Relaxed surfaces of Y2FeC2 (C2/m)

Miller indices refer to the conventional cell with roughly a = 10.9 Å, b = 5.0 Å, c = 6.7 Å, beta = 121.5°. A slab's termination, or an adsorbate's site, needn't be the most stable one. Unless it was free, the lattice is the bulk crystal's, which may come from another functional.

A (010) slab (40 C, 20 Fe and 40 Y atoms), relaxed in r2SCAN+rVV10:
100
Lattice="10.8909 0 0 -3.9736 11.5428 0 0 0 25.3827" pbc="T T F"
Y 3.88 0.598 7.68
C 9.232 0.6 7.702
Y 0.507 1.555 7.674
C 6.303 1.716 7.717
C 8.047 4.055 7.717
Y 2.952 4.216 7.674
Y -0.421 5.173 7.68
C 5.118 5.172 7.702
C 1.799 6.371 7.702
Y 7.339 6.37 7.68
Y 3.966 7.327 7.674
C -1.13 7.488 7.717
C 0.615 9.827 7.717
Y 6.41 9.987 7.674
C -2.314 10.943 7.702
Y 3.037 10.944 7.68
Fe 8.138 2.129 7.771
Fe 6.212 3.642 7.771
Fe 0.706 7.901 7.771
Fe -1.22 9.414 7.771
C 3.819 0.619 10.147
C -0.361 5.152 10.147
C 7.278 6.391 10.147
C 3.098 10.924 10.147
Y 9.265 0.621 10.178
Y 5.965 1.629 10.175
C 0.849 1.726 10.152
Fe 2.699 2.145 10.18
Fe 0.76 3.627 10.18
C 2.61 4.045 10.152
Y 8.384 4.142 10.175
Y 5.084 5.151 10.178
Y 1.833 6.392 10.178
Y -1.467 7.401 10.175
C 4.308 7.498 10.152
Fe 6.157 7.916 10.18
Fe 4.219 9.398 10.18
C 6.068 9.817 10.152
Y 0.952 9.914 10.175
Y -2.348 10.922 10.178
Y 3.833 0.617 12.691
C 9.262 0.606 12.691
Y 0.511 1.613 12.691
C 6.308 1.724 12.691
Fe 8.145 2.145 12.691
Fe 6.204 3.627 12.691
C 8.042 4.047 12.691
Y 2.948 4.158 12.691
Y -0.375 5.154 12.691
C 5.088 5.165 12.691
C 1.83 6.378 12.691
Y 7.292 6.389 12.691
Y 3.97 7.385 12.691
C -1.125 7.495 12.691
Fe 0.713 7.916 12.691
Fe -1.228 9.398 12.691
C 0.61 9.819 12.691
Y 6.406 9.93 12.691
C -2.345 10.936 12.691
Y 3.084 10.925 12.691
C 3.819 0.619 15.236
Y 9.265 0.621 15.205
Y 5.965 1.629 15.208
C 0.849 1.726 15.231
Fe 2.699 2.145 15.202
Fe 0.76 3.627 15.202
C 2.61 4.045 15.231
Y 8.384 4.142 15.208
C -0.361 5.152 15.236
Y 5.084 5.151 15.205
Y 1.833 6.392 15.205
C 7.278 6.391 15.236
Y -1.467 7.401 15.208
C 4.308 7.498 15.231
Fe 6.157 7.916 15.202
Fe 4.219 9.398 15.202
C 6.068 9.817 15.231
Y 0.952 9.914 15.208
Y -2.348 10.922 15.205
C 3.098 10.924 15.236
Fe 8.138 2.129 17.612
Fe 6.212 3.642 17.612
Fe 0.706 7.901 17.612
Fe -1.22 9.414 17.612
Y 3.88 0.598 17.702
C 9.232 0.6 17.681
Y 0.507 1.555 17.709
C 6.303 1.716 17.665
C 8.047 4.055 17.665
Y 2.952 4.216 17.709
Y -0.421 5.173 17.702
C 5.118 5.172 17.681
C 1.799 6.371 17.681
Y 7.339 6.37 17.702
Y 3.966 7.327 17.709
C -1.13 7.488 17.665
C 0.615 9.827 17.665
Y 6.41 9.987 17.709
C -2.314 10.943 17.681
Y 3.037 10.944 17.702

A (20-1) slab (16 C, 8 Fe and 16 Y atoms), relaxed in r2SCAN+rVV10:
40
Lattice="5.0414 0 0 0 12.2076 0 0 0 23.5687" pbc="T T F"
Y 2.521 0.5 7.65
Y 0 6.604 7.65
C 2.521 2.84 8.032
C 0 8.943 8.032
C 0 0.342 8.07
Y 0 2.775 8.061
C 2.521 6.446 8.07
Y 2.521 8.879 8.061
Fe 2.521 4.616 8.59
Fe 0 10.72 8.59
Fe 0 0.556 9.951
Fe 2.521 6.66 9.951
C 2.521 4.805 10.434
C 0 10.909 10.434
Y 2.521 2.339 10.543
C 0 2.398 10.459
Y 0 8.443 10.543
C 2.521 8.501 10.459
Y 0 4.841 10.725
Y 2.521 10.945 10.725
Y 0 2.249 12.844
Y 2.521 8.353 12.844
Y 2.521 4.751 13.025
Y 0 10.855 13.025
C 2.521 2.285 13.135
C 0 4.692 13.11
C 0 8.389 13.135
C 2.521 10.796 13.11
Fe 2.521 0.43 13.618
Fe 0 6.534 13.618
Fe 2.521 2.474 14.979
Fe 0 8.578 14.979
C 2.521 0.644 15.499
Y 0 4.315 15.507
C 2.521 4.25 15.536
C 0 6.748 15.499
C 0 10.354 15.536
Y 2.521 10.419 15.507
Y 0 0.486 15.919
Y 2.521 6.59 15.919

A (11-1) slab (24 C, 12 Fe and 24 Y atoms), relaxed in r2SCAN+rVV10:
60
Lattice="6.0006 0 0 -1.4882 13.1235 0 0 0 26.7673" pbc="T T F"
Y 3.535 2.588 7.788
Y 2.79 9.15 7.788
Y 0.431 0.748 8.482
Y -0.313 7.31 8.482
C 2.984 4.628 8.707
C 2.24 11.19 8.707
C 5.46 2.902 9.004
C 4.715 9.464 9.004
Fe 2.83 6.319 9.438
Fe 2.086 12.88 9.438
C 2.464 1.325 9.525
Fe 4.621 4.609 9.539
C 1.72 7.887 9.525
Fe 3.877 11.171 9.539
Y 1.393 3.521 10.184
Y 0.649 10.083 10.184
C 4.529 6.355 10.329
C 3.785 12.917 10.329
Y 4.484 1.995 11.102
Y 3.74 8.557 11.102
Y 1.429 0.256 11.676
Y 0.684 6.818 11.676
Y 3.685 5.27 12.431
Y 2.941 11.832 12.431
C 0.77 2.485 12.466
C 0.026 9.046 12.466
C 3.424 0.889 13.067
C 2.68 7.45 13.067
Fe 2.409 2.465 13.405
Fe 0.654 4.16 13.362
Fe 1.665 9.027 13.405
Fe -0.09 10.721 13.362
C -0.361 5.736 13.7
C -1.105 12.298 13.7
Y 5.379 1.355 14.337
C 2.293 4.14 14.301
Y 4.635 7.916 14.337
C 1.549 10.702 14.301
Y 1.634 6.368 15.092
Y 0.89 12.93 15.092
Y 4.579 4.629 15.666
Y 3.835 11.191 15.666
C 4.535 0.269 16.438
C 3.79 6.831 16.438
Y 1.67 3.103 16.584
Y 0.925 9.665 16.584
Fe 4.443 2.016 17.228
C 0.599 5.3 17.243
Fe 3.699 8.577 17.228
C -0.146 11.862 17.243
Fe 0.232 0.306 17.33
Fe -0.512 6.868 17.33
C 3.604 3.723 17.763
C 2.86 10.284 17.763
C 0.079 1.996 18.06
C -0.665 8.558 18.06
Y 2.631 5.877 18.285
Y 1.887 12.438 18.285
Y 5.529 4.036 18.979
Y 4.785 10.598 18.979
